Relaxed point defects in Sm2CuLiO2Se2 (P-4m2)

Each is one defect in a periodic cell, named by the atoms that it adds and removes. Nearby atoms may have rearranged, and its site needn't be the most stable one. Unless it was free, the lattice is the bulk crystal's, which may come from another functional.

Cu in place of one O atom (Cu9Li8O15Se16Sm16, charge -3), loosely relaxed in r2SCAN:
64
Lattice="-7.9263 -7.9263 0 7.9263 -7.9263 0 0 -7.9263 8.7786" pbc="T T T"
Sm -3.917 -9.883 1.049
Sm -0.021 -9.873 1.038
Sm -3.916 -5.97 1.048
Sm -0.022 -5.981 1.039
Sm 0.001 -13.797 1.133
Sm 4.038 -9.914 1.078
Sm 4.038 -5.938 1.078
Sm 0.001 -2.055 1.133
Cu -1.786 -15.851 2.172
Se -1.96 -7.926 2.551
Se 1.949 -15.851 2.734
Se -5.945 -11.926 2.708
Se -1.985 -11.931 2.748
Se 1.982 -11.848 2.708
Se 5.941 -11.845 2.746
Se 2.017 -7.925 2.764
Cu 1.977 -13.799 4.183
Cu -5.948 -9.977 4.184
Cu 1.974 -9.94 4.246
Cu 1.974 -5.91 4.246
Li 3.947 -11.956 4.263
Li -3.979 -11.824 4.264
Li 0.001 -11.764 4.283
Li -3.983 -7.927 4.319
Li 0.003 -7.927 4.315
Li 0.001 -4.089 4.283
Se -1.987 -15.854 4.424
Li 0.335 -15.852 4.562
Cu -1.961 -13.472 4.578
Cu 5.964 -10.312 4.582
Li 3.63 -7.926 4.583
Cu -1.989 -9.124 5.15
Cu -1.989 -6.728 5.151
Se 3.798 -13.8 5.847
Se -4.128 -9.983 5.848
Se 0.176 -18.002 5.884
Se -4.109 -13.714 5.905
Se 0.176 -13.705 5.883
Se 3.817 -10.068 5.905
Se 0.166 -9.924 5.926
Se 0.167 -5.931 5.925
Sm -1.963 -19.818 7.479
Sm -5.948 -15.852 7.535
Sm -1.973 -15.854 7.457
Sm -1.963 -11.886 7.479
Sm 2.003 -19.814 7.579
Sm 2.05 -15.851 7.55
Sm 2.003 -11.89 7.58
Sm 6.042 -15.852 7.722
O -1.94 -21.709 8.638
O -1.973 -17.841 8.602
O -3.958 -15.853 8.644
O 0.022 -15.853 8.598
O -1.973 -13.864 8.601
O -1.94 -9.994 8.639
O -0.007 -19.781 8.701
O 3.964 -15.852 8.698
O -3.926 -11.9 8.716
O -0.008 -11.924 8.701
O 4 -11.878 8.716
O -5.954 -17.804 8.769
O 2.008 -17.813 8.756
O -5.953 -13.901 8.769
O 2.008 -13.89 8.757

Cu in place of one O atom (Cu9Li8O15Se16Sm16, charge +2, atomic moments summing to 0.6 μB), relaxed in r2SCAN:
64
Lattice="-7.9263 -7.9263 0 7.9263 -7.9263 0 0 -7.9263 8.7786" pbc="T T T"
O 1.943 -13.905 0.011
O 0.018 -11.858 0.002
O -5.984 -9.874 0.013
O 6.047 -9.76 0.01
O 6.048 -6.093 0.01
O 0.018 -3.995 0.002
Cu 6.483 -7.927 0.912
Sm -3.932 -9.913 1.146
Sm 3.96 -9.885 1.135
Sm 3.961 -5.967 1.135
Sm -3.931 -5.941 1.146
Sm 0.008 -9.867 1.16
Sm 0.008 -5.985 1.16
Sm 0.109 -13.644 1.323
Sm 0.107 -2.209 1.324
Se 1.939 -15.853 2.817
Se -1.988 -7.925 2.849
Se 1.987 -7.925 2.847
Se -5.924 -11.939 2.878
Se -1.969 -11.884 2.87
Se 5.96 -11.896 2.871
Se 2.002 -11.844 2.876
Se -2.039 -15.854 3.105
Cu 1.95 -13.867 4.329
Cu -5.975 -9.913 4.328
Li -4.014 -7.925 4.302
Li 0.011 -7.926 4.349
Li 0.046 -15.853 4.442
Li -3.956 -11.914 4.38
Li 3.97 -11.864 4.378
Li 0.013 -11.842 4.418
Cu -1.976 -9.895 4.378
Cu 1.963 -9.874 4.427
Cu -1.976 -5.957 4.379
Cu 1.962 -5.98 4.43
Li 0.014 -4.01 4.42
Cu -1.972 -17.916 4.48
Cu -1.973 -13.791 4.477
Li 3.861 -7.927 4.459
Se 0.03 -17.865 5.916
Se -3.99 -13.859 5.939
Se 3.938 -13.857 5.852
Se 0.029 -13.837 5.914
Se -3.989 -9.916 5.853
Se -0.016 -9.856 5.942
Se 3.937 -9.918 5.939
Se -0.017 -5.993 5.944
Sm 5.751 -15.852 7.191
Sm -1.944 -19.845 7.626
Sm 2.002 -19.806 7.604
Sm -5.859 -15.853 7.591
Sm -1.966 -15.853 7.587
Sm 1.964 -15.852 7.582
Sm -1.945 -11.861 7.627
Sm 2.002 -11.899 7.604
O 3.985 -15.852 8.689
O -1.971 -17.844 8.757
O 1.995 -17.823 8.765
O -3.948 -15.853 8.763
O -0.002 -15.852 8.753
O -1.971 -13.863 8.756
O 1.995 -13.881 8.764
O -3.934 -11.859 8.772
O 3.992 -11.919 8.771

Cu in place of one O atom (Cu9Li8O15Se16Sm16, charge -2, atomic moments summing to 0.6 μB), loosely relaxed in r2SCAN:
64
Lattice="-7.9263 -7.9263 0 7.9263 -7.9263 0 0 -7.9263 8.7786" pbc="T T T"
Sm 0.002 -13.798 1.109
Sm -3.937 -9.894 1.068
Sm -0.007 -9.887 1.062
Sm 4.042 -9.918 1.078
Sm -3.936 -5.958 1.068
Sm -0.007 -5.967 1.064
Sm 4.042 -5.935 1.079
Sm 0.001 -2.054 1.11
Cu -1.739 -15.852 2.066
Se 1.931 -15.852 2.735
Se -5.936 -11.911 2.73
Se 1.988 -11.864 2.73
Se -1.962 -7.926 2.725
Se -1.977 -11.948 2.757
Se 5.949 -11.831 2.759
Se 2.036 -7.927 2.763
Cu 1.982 -13.818 4.209
Cu -5.943 -9.959 4.209
Se -2.04 -15.853 4.295
Li 3.859 -15.852 4.315
Li 3.963 -11.966 4.276
Li -3.962 -11.812 4.276
Li 0.001 -11.78 4.29
Cu 1.974 -9.947 4.254
Li 0.115 -7.928 4.319
Cu 1.974 -5.905 4.251
Li 0.002 -4.073 4.29
Li 0.282 -15.852 4.544
Cu -1.964 -13.479 4.626
Cu 5.962 -10.3 4.627
Li 3.605 -7.926 4.617
Cu -1.968 -9.187 4.957
Cu -1.969 -6.666 4.957
Se 3.851 -13.85 5.842
Se -4.074 -9.928 5.841
Se 0.167 -17.98 5.894
Se -4.108 -13.712 5.915
Se 0.167 -13.724 5.895
Se 3.821 -10.066 5.916
Se 0.129 -9.893 5.902
Se 0.13 -5.962 5.9
Sm -1.968 -19.795 7.498
Sm -5.933 -15.852 7.54
Sm -1.98 -15.854 7.455
Sm -1.967 -11.912 7.499
Sm 2.005 -19.808 7.578
Sm 2.032 -15.853 7.57
Sm 2.005 -11.897 7.579
Sm 6.011 -15.853 7.686
O 5.981 -13.781 8.613
O -1.945 -9.998 8.613
O -0.002 -19.773 8.694
O -1.975 -17.82 8.653
O -3.942 -15.852 8.685
O 0.002 -15.853 8.651
O 3.953 -15.852 8.707
O -1.975 -13.887 8.653
O -3.933 -11.903 8.721
O -0.002 -11.932 8.696
O 3.993 -11.876 8.721
O 2.009 -17.819 8.758
O -5.951 -13.893 8.752
O 2.008 -13.886 8.759
O 1.975 -9.884 8.752

Cu in place of one Se atom (Cu9Li8O16Se15Sm16, charge +1), loosely relaxed in r2SCAN:
64
Lattice="-7.9263 -7.9263 0 7.9263 -7.9263 0 0 -7.9263 8.7786" pbc="T T T"
O 0.002 -15.859 0.014
O -1.979 -13.872 0.012
O -3.954 -11.883 0.02
O 0 -11.88 0.015
O 3.956 -11.881 0.026
O -5.938 -9.902 0.03
O -1.986 -9.909 0.027
O 1.987 -9.91 0.031
O 5.939 -9.901 0.026
O -3.969 -7.935 0.029
O 3.971 -7.93 0.023
O -5.938 -5.946 -0.001
Sm 0.003 -5.942 1.121
Sm 0.004 -13.869 1.165
Sm -3.96 -9.914 1.194
Sm 0.001 -9.891 1.163
Sm 3.967 -9.908 1.194
Sm -3.955 -5.942 1.156
Sm 3.955 -5.94 1.156
Sm 0.001 -1.999 1.158
Se -1.978 -15.848 2.901
Se 1.974 -15.826 2.901
Se -5.95 -11.891 2.874
Se -1.977 -11.893 2.898
Se 1.974 -11.919 2.903
Se 5.949 -11.894 2.875
Se -1.98 -7.916 2.874
Se 1.98 -7.919 2.873
Li -0.005 -15.917 4.344
Li -0.005 -11.825 4.344
Li 0.001 -19.812 4.402
Li 3.972 -15.855 4.405
Cu -5.944 -13.869 4.4
Cu -2.015 -13.87 4.372
Cu 1.992 -13.872 4.399
Cu 5.941 -13.869 4.408
Li -3.974 -11.876 4.403
Li 3.973 -11.886 4.403
Cu -5.947 -9.914 4.394
Cu -1.988 -9.89 4.407
Cu 1.979 -9.901 4.392
Cu 5.938 -9.924 4.41
Li 0.001 -7.929 4.398
Li 3.952 -7.938 4.408
Cu -0.013 -13.872 5.798
Se -0.001 -17.799 5.923
Se -3.914 -13.867 5.919
Se 3.918 -13.869 5.921
Se -3.969 -9.907 5.919
Se -0.002 -9.94 5.92
Se 3.956 -9.911 5.919
Se 0.002 -5.947 5.926
Sm -1.977 -19.813 7.642
Sm 1.98 -19.808 7.643
Sm -5.943 -15.859 7.638
Sm -2.022 -15.884 7.624
Sm 2.021 -15.888 7.632
Sm 5.95 -15.854 7.639
Sm -2.02 -11.857 7.633
Sm 2.023 -11.851 7.636
O -0.005 -15.843 8.725
O -1.977 -13.873 8.735
O 1.983 -13.871 8.733
O -0.003 -11.897 8.724

Cu in place of one Se atom (Cu9Li8O16Se15Sm16, charge -1), loosely relaxed in r2SCAN:
64
Lattice="-7.9263 -7.9263 0 7.9263 -7.9263 0 0 -7.9263 8.7786" pbc="T T T"
O -0.004 -15.854 0.017
O -1.959 -13.871 0.023
O 1.958 -13.87 0.019
O -0.004 -11.887 0.015
Sm -3.961 -9.906 1.138
Sm 0.001 -9.878 1.118
Sm 3.968 -9.908 1.139
Sm 0.005 -5.943 1.109
Sm 0.003 -2.011 1.115
Sm 0.003 -13.871 1.202
Sm -3.983 -5.945 1.157
Sm 3.985 -5.947 1.169
Se -5.971 -11.866 2.824
Se 5.966 -11.872 2.822
Se 1.954 -7.953 2.823
Se -1.96 -7.949 2.823
Se -2.011 -15.817 2.888
Se 2.006 -15.787 2.911
Se 2.004 -11.952 2.907
Se -2.014 -11.931 2.889
Cu -1.901 -5.945 4.277
Cu 1.897 -5.945 4.266
Li -0.001 -19.79 4.384
Cu 1.971 -17.796 4.351
Li -0.021 -15.722 4.417
Li -0.02 -12.02 4.419
Li -4.002 -11.913 4.386
Li 4.003 -11.919 4.388
Cu -1.984 -9.936 4.36
Cu 1.971 -9.946 4.353
Cu 5.943 -9.883 4.359
Li -0.001 -7.953 4.383
Li -3.922 -7.898 4.39
Li 3.926 -7.904 4.384
Cu 2.002 -13.869 4.828
Cu -2.001 -13.866 4.856
Se -0.004 -17.786 5.879
Se -4.215 -13.872 5.912
Se 4.204 -13.871 5.921
Se -0.006 -9.951 5.88
Se -3.972 -9.907 5.88
Se 3.957 -9.908 5.88
Se -0.002 -5.945 5.89
Cu 0.008 -13.872 6.003
Sm -1.966 -19.822 7.62
Sm 1.965 -19.817 7.623
Sm -5.962 -15.853 7.627
Sm -2.019 -15.821 7.576
Sm 2.031 -15.816 7.57
Sm 5.96 -15.849 7.623
Sm -2.018 -11.923 7.569
Sm 2.028 -11.928 7.57
O 0.002 -15.817 8.684
O 0 -11.924 8.682
O -3.941 -19.82 8.772
O 3.94 -19.822 8.766
O -1.98 -17.823 8.754
O 1.982 -17.822 8.759
O 3.985 -15.85 8.772
O -3.987 -15.845 8.768
O -2 -13.87 8.765
O 2.014 -13.872 8.776
O -1.98 -9.923 8.752
O 1.982 -9.922 8.758

Cu in place of one Se atom (Cu9Li8O16Se15Sm16, charge -3, atomic moments summing to 0.9 μB), relaxed in r2SCAN:
64
Lattice="-7.9263 -7.9263 0 7.9263 -7.9263 0 0 -7.9263 8.7786" pbc="T T T"
O -1.955 -13.871 0.022
O 1.956 -13.872 0.007
O -0.004 -7.944 0.034
O -0.003 -3.947 0.034
O -2.016 -5.945 0.058
O 2.014 -5.945 0.07
Sm -3.964 -9.905 1.087
Sm -0.002 -9.929 1.148
Sm 3.962 -9.913 1.087
Sm -0.003 -5.945 1.138
Sm -0.002 -1.962 1.148
Sm 0.003 -13.871 1.207
Sm -3.995 -5.945 1.157
Sm 3.993 -5.945 1.165
Se -2.007 -15.894 2.81
Se 2.003 -15.906 2.79
Se -5.952 -11.864 2.83
Se -2.008 -11.852 2.812
Se 5.942 -11.861 2.828
Se 2.005 -11.836 2.787
Se -1.986 -7.96 2.826
Se 1.973 -7.955 2.828
Cu -1.898 -5.947 4.231
Cu 1.907 -5.946 4.245
Cu -1.983 -17.812 4.38
Cu 1.959 -17.804 4.384
Li -3.946 -15.835 4.371
Li 3.926 -15.823 4.376
Li -3.947 -11.907 4.372
Li 3.926 -11.92 4.376
Cu -1.982 -9.931 4.382
Cu 1.961 -9.938 4.383
Li -0.004 -7.937 4.359
Li -0.004 -3.954 4.36
Li 0.019 -15.656 4.456
Li 0.021 -12.085 4.457
Cu -1.984 -13.867 4.95
Cu 2.004 -13.871 5.102
Se -0.013 -17.862 5.88
Se -4.215 -13.87 5.888
Se 4.252 -13.871 5.9
Se -3.973 -9.903 5.878
Se -0.011 -9.877 5.879
Se 3.955 -9.91 5.878
Se 0.001 -5.943 5.866
Cu -0.019 -13.871 6.116
Sm -1.966 -19.824 7.605
Sm 1.971 -19.825 7.594
Sm -5.955 -15.845 7.593
Sm -1.931 -15.783 7.559
Sm 1.937 -15.787 7.581
Sm 5.96 -15.845 7.606
Sm -1.931 -11.96 7.56
Sm 1.937 -11.957 7.58
O -1.971 -17.832 8.721
O 1.969 -17.841 8.72
O -3.976 -15.831 8.73
O 3.976 -15.836 8.739
O -3.975 -11.911 8.73
O 3.976 -11.907 8.739
O -1.97 -9.91 8.721
O 1.969 -9.902 8.72
O 0.002 -23.761 8.772
O 0.001 -19.834 8.773

Cu in place of one Se atom (Cu9Li8O16Se15Sm16, charge -2, atomic moments summing to 0.5 μB), loosely relaxed in r2SCAN:
64
Lattice="-7.9263 -7.9263 0 7.9263 -7.9263 0 0 -7.9263 8.7786" pbc="T T T"
O -1.954 -13.871 0.015
O 1.952 -13.871 0.015
O 0.003 -7.931 0.001
O -2.022 -5.944 0.064
O 2.029 -5.945 0.067
Sm -3.962 -9.903 1.114
Sm 0.002 -9.912 1.124
Sm 3.965 -9.912 1.114
Sm 0.002 -5.944 1.113
Sm 0.001 -1.979 1.123
Sm 0 -13.871 1.222
Sm -3.998 -5.945 1.172
Sm 4.002 -5.945 1.175
Se -2.028 -15.86 2.839
Se 2.024 -15.856 2.841
Se -5.965 -11.867 2.845
Se -2.026 -11.885 2.837
Se 2.024 -11.888 2.838
Se 5.958 -11.869 2.845
Se -1.965 -7.951 2.844
Se 1.962 -7.952 2.846
Cu -1.916 -5.946 4.286
Cu 1.91 -5.944 4.278
Li -0.003 -19.782 4.389
Cu -1.989 -17.807 4.377
Cu 1.974 -17.801 4.378
Li -3.974 -15.835 4.388
Li 3.976 -15.833 4.389
Li -0.009 -15.644 4.376
Li -0.007 -12.1 4.375
Li -3.974 -11.907 4.385
Li 3.974 -11.909 4.388
Cu -1.989 -9.937 4.375
Cu 1.975 -9.942 4.378
Li -0.002 -7.961 4.39
Cu -1.95 -13.867 4.81
Cu 1.95 -13.872 4.78
Se -0.005 -17.76 5.874
Se -4.186 -13.868 5.905
Se 4.173 -13.87 5.909
Se -0.006 -9.985 5.871
Se -3.97 -9.906 5.89
Se 3.957 -9.91 5.892
Se -0.004 -5.944 5.887
Cu 0.007 -13.872 6.07
Sm -1.978 -19.814 7.62
Sm 1.977 -19.816 7.615
Sm -5.949 -15.853 7.615
Sm 5.949 -15.855 7.62
Sm -1.963 -15.777 7.584
Sm 1.974 -15.779 7.582
Sm -1.965 -11.965 7.581
Sm 1.973 -11.964 7.579
O -1.977 -17.82 8.734
O 1.981 -17.825 8.735
O -3.976 -15.834 8.749
O -3.977 -11.907 8.749
O -1.978 -9.923 8.733
O 1.981 -9.918 8.735
O -0.003 -23.764 8.775
O -0.003 -19.831 8.774
O 3.973 -15.842 8.756
O 0.002 -11.885 8.776
O 3.972 -11.899 8.756

Cu in place of one Se atom (Cu9Li8O16Se15Sm16, charge -4, atomic moments summing to 0.4 μB), loosely relaxed in r2SCAN:
64
Lattice="-7.9263 -7.9263 0 7.9263 -7.9263 0 0 -7.9263 8.7786" pbc="T T T"
O -1.94 -13.871 0.033
O -0.007 -7.99 0.083
O -2.067 -5.945 0.104
O 2.052 -5.945 0.122
O -0.007 -3.901 0.082
Sm -3.968 -9.901 1.063
Sm 3.959 -9.913 1.064
Sm -0.009 -5.946 1.058
Sm -0.001 -1.945 1.147
Sm 0.01 -13.871 1.234
Sm -0.002 -9.945 1.15
Sm -4.02 -5.945 1.162
Sm 4.01 -5.945 1.171
Se 2.01 -15.958 2.744
Se 2.011 -11.788 2.744
Se -2.019 -15.91 2.803
Se -5.941 -11.87 2.845
Se 5.919 -11.863 2.837
Se -2.022 -11.837 2.801
Se -2.003 -7.957 2.836
Se 1.989 -7.95 2.846
Cu -1.913 -5.946 4.235
Li -0.008 -7.924 4.343
Cu 1.94 -5.946 4.266
Li -0.01 -3.964 4.342
Cu 1.958 -17.815 4.398
Li -3.93 -15.838 4.376
Li 3.885 -15.813 4.384
Li 0.06 -15.618 4.441
Li 0.06 -12.123 4.442
Li -3.932 -11.906 4.376
Li 3.883 -11.931 4.386
Cu -1.994 -9.919 4.381
Cu 1.958 -9.928 4.397
Cu 5.931 -9.898 4.382
Cu -1.887 -13.868 4.817
Cu 1.964 -13.87 5.109
Se -0.023 -17.866 5.871
Se -4.157 -13.871 5.884
Se 4.248 -13.871 5.916
Se -3.975 -9.903 5.884
Se -0.023 -9.872 5.871
Se 3.95 -9.914 5.886
Se 0.004 -5.942 5.866
Cu -0.03 -13.871 6.208
Sm -1.973 -19.819 7.614
Sm 1.973 -19.819 7.594
Sm 5.952 -15.851 7.615
Sm -5.954 -15.849 7.595
Sm 1.901 -15.756 7.597
Sm -1.896 -15.745 7.555
Sm -1.898 -11.998 7.557
Sm 1.901 -11.987 7.596
O -1.97 -17.826 8.709
O 1.968 -17.841 8.703
O -3.977 -15.826 8.718
O 3.976 -15.833 8.739
O -3.977 -11.915 8.719
O 3.977 -11.909 8.739
O -1.97 -9.917 8.709
O 1.969 -9.902 8.702
O -0.002 -23.751 8.77
O 1.947 -21.797 8.775
O -0.001 -19.843 8.77

Cu in place of one Sm atom (Cu9Li8O16Se16Sm15, charge -2), loosely relaxed in r2SCAN:
64
Lattice="-7.9263 -7.9263 0 7.9263 -7.9263 0 0 -7.9263 8.7786" pbc="T T T"
O -3.972 -11.875 0.042
O 3.975 -11.876 0.043
O -5.926 -9.922 0.05
O -1.995 -9.891 0.045
O 1.999 -9.893 0.049
O 5.933 -9.924 0.047
O -3.951 -7.937 0.044
O 3.954 -7.94 0.042
O 0.001 -7.929 0.054
O -1.983 -5.945 0.058
O 1.992 -5.945 0.06
O 0.001 -3.959 0.056
Cu -0.002 -13.87 0.184
Sm 0 -9.977 1.188
Sm -3.961 -9.907 1.223
Sm 3.966 -9.907 1.223
Sm -4.033 -5.944 1.185
Sm 0.004 -5.944 1.212
Sm 4.044 -5.945 1.188
Sm 0.003 -1.91 1.191
Se -2.02 -15.884 2.89
Se 2.02 -15.887 2.892
Se -5.951 -11.894 2.912
Se -2.019 -11.858 2.886
Se 2.018 -11.856 2.889
Se 5.949 -11.9 2.917
Se -1.975 -7.921 2.914
Se 1.976 -7.924 2.909
Li -0.001 -15.804 4.326
Li -0.001 -11.937 4.328
Li 0.002 -19.793 4.427
Cu -2.006 -17.814 4.41
Cu 1.997 -17.813 4.416
Li -3.962 -15.864 4.419
Li 3.96 -15.867 4.422
Cu -5.937 -13.872 4.417
Cu -2.012 -13.87 4.37
Cu 2.006 -13.87 4.363
Cu 5.931 -13.873 4.442
Li -3.961 -11.877 4.419
Li 3.958 -11.874 4.421
Cu -2.004 -9.929 4.411
Cu 1.996 -9.929 4.414
Li 0.003 -7.949 4.424
Se -0.009 -17.789 5.909
Se -3.942 -13.871 5.924
Se -0.004 -13.872 5.914
Se 3.928 -13.869 5.925
Se -0.006 -9.946 5.91
Se 0.002 -5.946 5.913
Se -3.967 -9.91 5.966
Se 3.958 -9.903 5.966
Sm -1.981 -19.806 7.657
Sm 1.99 -19.808 7.659
Sm -5.937 -15.858 7.662
Sm 5.945 -15.861 7.659
Sm -1.975 -15.848 7.68
Sm 1.984 -15.85 7.682
Sm -1.974 -11.893 7.68
Sm 1.983 -11.891 7.683
O 0.001 -19.709 8.699
O -5.86 -13.87 8.708
O 5.859 -13.87 8.694
O 0.001 -8.03 8.701

Cu in place of one Sm atom (Cu9Li8O16Se16Sm15, charge -1, atomic moments summing to 1 μB), loosely relaxed in r2SCAN:
64
Lattice="-7.9263 -7.9263 0 7.9263 -7.9263 0 0 -7.9263 8.7786" pbc="T T T"
O -3.958 -11.891 0.032
O 3.961 -11.892 0.032
O -5.946 -9.903 0.037
O -1.976 -9.911 0.035
O 1.981 -9.912 0.037
O 5.95 -9.905 0.034
O -3.965 -7.922 0.033
O 3.968 -7.924 0.033
O 0.002 -7.937 0.067
O -1.99 -5.945 0.071
O 1.997 -5.945 0.07
O 0.001 -3.953 0.067
Cu -0.001 -13.869 0.213
Sm 0.001 -9.993 1.19
Sm -3.961 -9.907 1.212
Sm 3.965 -9.908 1.212
Sm -4.043 -5.944 1.192
Sm 0.004 -5.945 1.224
Sm 4.049 -5.945 1.192
Sm 0.001 -1.897 1.19
Se -2.019 -15.884 2.899
Se 2.017 -15.886 2.899
Se -5.945 -11.883 2.899
Se -2.018 -11.858 2.899
Se 2.016 -11.854 2.898
Se 5.944 -11.887 2.902
Se -1.983 -7.931 2.902
Se 1.981 -7.933 2.9
Li 0 -15.809 4.341
Li 0 -11.931 4.345
Li 0.001 -19.788 4.41
Cu -2.004 -17.817 4.42
Cu 1.997 -17.816 4.421
Li -3.964 -15.868 4.42
Li 3.961 -15.87 4.421
Cu -5.936 -13.871 4.397
Cu -2.011 -13.871 4.381
Cu 2.008 -13.87 4.372
Cu 5.928 -13.871 4.411
Li -3.964 -11.874 4.421
Li 3.961 -11.872 4.421
Cu -2.003 -9.925 4.422
Cu 1.996 -9.925 4.422
Li 0.001 -7.952 4.409
Se -0.004 -17.805 5.927
Se -3.962 -13.873 5.933
Se -0.003 -13.873 5.929
Se 3.95 -13.872 5.934
Se -0.003 -9.929 5.929
Se 0 -5.943 5.883
Se -3.966 -9.908 5.971
Se 3.959 -9.905 5.971
Sm -2.002 -19.788 7.617
Sm 2.01 -19.791 7.62
Sm -5.917 -15.875 7.624
Sm 5.925 -15.878 7.619
Sm -1.964 -15.842 7.684
Sm 1.975 -15.843 7.683
Sm -1.964 -11.901 7.683
Sm 1.974 -11.898 7.684
O 0 -19.844 8.729
O -5.973 -13.869 8.734
O 5.972 -13.87 8.72
O 0 -7.894 8.732

One O vacancy (Cu16Li16O31Se32Sm32, charge +2), relaxed in r2SCAN:
127
Lattice="7.9263 7.9263 -8.7786 7.9263 -7.9263 -8.7786 -7.9263 7.9263 -8.7786" pbc="T T T"
Se 5.997 7.926 -23.501
Cu 5.956 5.951 -21.955
Cu 9.896 5.951 -21.955
Li 7.926 3.952 -21.907
Li 3.985 7.926 -21.95
Se 3.979 5.938 -20.43
Se 7.926 5.94 -20.414
Se 3.979 9.915 -20.429
Sm 1.989 7.926 -18.754
Sm 1.955 3.942 -18.727
Sm 5.938 3.949 -18.702
Sm 9.914 3.948 -18.702
Sm 5.94 7.926 -18.716
Sm 1.955 11.91 -18.727
O 1.838 1.838 -17.56
O 3.91 3.911 -17.558
O 7.926 3.953 -17.553
O 1.974 5.934 -17.589
O 5.929 5.929 -17.559
O 3.953 7.926 -17.563
O 1.974 9.918 -17.589
O 7.925 0 -17.525
O 5.934 1.974 -17.531
O 9.917 1.974 -17.53
O 0 3.972 -17.523
O 0 11.88 -17.523
Sm 3.942 1.955 -16.394
Sm 7.925 1.99 -16.367
Sm 11.91 1.954 -16.394
Sm 3.948 5.938 -16.418
Sm 7.926 5.941 -16.404
Sm 0 5.988 -16.411
Sm 0 9.865 -16.411
Sm 3.949 9.913 -16.418
Sm 0 2.165 -16.225
Sm 0 13.687 -16.225
Se 1.93 0 -14.724
Se 5.922 0 -14.681
Se 9.93 0 -14.681
Se -1.974 3.974 -14.678
Se 1.973 3.973 -14.678
Se 5.938 3.98 -14.679
Se 9.914 3.98 -14.68
Se -1.971 7.926 -14.704
Se 1.971 7.926 -14.704
Se 5.937 7.926 -14.696
Se -1.974 11.878 -14.678
Se 1.973 11.879 -14.678
Li 3.967 -3.959 -13.169
Li 11.885 -3.96 -13.169
Cu 5.938 -1.989 -13.174
Cu 9.914 -1.989 -13.175
Li 3.942 0 -13.171
Li 7.926 0 -13.17
Cu -1.97 1.975 -13.175
Cu 1.969 1.975 -13.176
Cu 5.938 1.988 -13.174
Cu 9.914 1.988 -13.174
Li 3.967 3.959 -13.169
Li 7.926 3.986 -13.165
Li 11.885 3.959 -13.169
Cu -1.96 5.965 -13.174
Cu 1.959 5.965 -13.174
Cu 5.95 5.957 -13.169
Li 0 7.926 -13.169
Li 3.949 7.926 -13.209
Li 7.925 7.925 -13.207
Cu -1.96 9.886 -13.174
Cu 1.959 9.887 -13.174
Cu 5.95 9.894 -13.169
Li 0.001 0.001 -13.132
Li 0 3.975 -13.129
Se 3.947 -1.988 -11.651
Se 7.926 -2.003 -11.651
Se 3.947 1.989 -11.65
Se 7.926 2.004 -11.651
Se -3.951 5.954 -11.654
Se 3.95 5.953 -11.654
Se -3.952 9.899 -11.654
Se 3.951 9.9 -11.654
Se 0 1.988 -11.635
Se -0.001 5.955 -11.629
Se 7.926 6.001 -11.606
Se 0 9.899 -11.629
Sm -5.762 7.926 -10.119
Sm 5.76 7.926 -10.12
Sm 5.936 0 -9.975
Sm 5.971 -3.984 -9.948
Sm 1.987 0 -9.937
Sm -1.988 3.978 -9.923
Sm 1.987 3.978 -9.923
Sm 5.971 3.984 -9.948
Sm -1.94 7.926 -9.932
Sm 1.937 7.926 -9.931
O 6.088 -6.089 -8.781
O 4.016 -4.016 -8.78
O 1.997 -1.998 -8.78
O 5.951 -1.992 -8.81
O 0 0 -8.779
O 3.973 0 -8.783
O 7.926 0 -8.812
O -1.997 1.997 -8.78
O 1.997 1.997 -8.78
O 5.951 1.992 -8.81
O -4.016 4.016 -8.78
O -0.001 3.973 -8.774
O 4.016 4.016 -8.78
O -1.992 5.952 -8.752
O 1.991 5.952 -8.751
O -6.088 6.087 -8.781
O 6.088 6.088 -8.781
O -3.955 7.926 -8.814
O 3.953 7.926 -8.815
Sm 3.977 -1.988 -7.639
Sm 0 1.985 -7.625
Sm 3.977 1.988 -7.64
Sm -0.001 5.936 -7.588
Sm -3.984 5.971 -7.615
Sm 3.984 5.971 -7.615
Se 1.988 -0.001 -5.917
Se -1.989 3.946 -5.9
Se 1.988 3.945 -5.901
Cu 1.975 -1.97 -4.39
Li 3.976 0 -4.431
Cu 1.974 1.967 -4.39
Li 0 3.94 -4.386
Se -0.001 1.924 -2.827
